Relaxed structures: P4/nmm LaOCl(001) on P4/nmm BiOI(001)

1 cell of LaOCl(001) on 1 of BiOI(001), with [010] along [100]; the film is strained by −2.5% and −2.5% in the plane and +3.1% along its normal. The learned potential PET-MAD placed the film on the substrate, for up to three pairs of terminations. DFT then relaxed up to 6 Å on each side of the interface, with the rest of the substrate held and the rest of the film rigid, and the same atoms of each slab alone.

The interface (4 Bi, 6 Cl, 4 I, 6 La and 10 O atoms), relaxed in r2SCAN+rVV10:
30
Lattice="3.9947 0 0 0 3.9947 0 0 0 51.2" pbc="T T F"
I 1.996 0.003 6.86
Bi 3.992 1.995 8.718
O 0 0 9.935
O 1.997 1.996 9.935
Bi 1.997 0 11.155
I 0 1.997 12.998
I 1.997 0 16.1
Bi 0 1.997 17.943
O 0.001 0 19.159
O 1.997 1.998 19.159
Bi 1.998 0 20.373
I 0.001 1.997 22.193
Cl 1.999 3.994 24.774
La 0.002 1.996 26.165
O 1.999 1.996 27.427
O 0.002 3.994 27.427
La 1.999 3.994 28.682
Cl 0.002 1.996 30.052
Cl 2 0 31.906
La 0.002 1.997 33.271
O 1.999 1.997 34.531
O 0.002 3.994 34.533
La 1.999 3.994 35.793
Cl 0.002 1.996 37.158
Cl 2 0 39.012
La 0.005 1.998 40.39
O 0.008 0.001 41.648
O 2.005 1.998 41.646
La 2.002 0 42.907
Cl 0.004 1.998 44.356

The strained slab of P4/nmm LaOCl(001) alone (6 Cl, 6 La and 6 O atoms), relaxed in r2SCAN+rVV10:
18
Lattice="3.9947 0 0 0 3.9947 0 0 0 33.6" pbc="T T F"
Cl 1.999 3.994 6.996
La 0.002 1.996 8.432
O 2 1.996 9.691
O 0.003 3.993 9.691
La 2 3.994 10.951
Cl 0.001 1.996 12.32
Cl 1.999 3.994 14.174
La 0.001 1.996 15.539
O 1.998 1.997 16.798
O 0.001 3.994 16.801
La 1.998 3.994 18.061
Cl 0.001 1.996 19.426
Cl 1.999 3.994 21.28
La 0.004 1.998 22.658
O 0.007 0 23.916
O 2.004 1.997 23.914
La 2.001 3.994 25.175
Cl 0.003 1.998 26.624
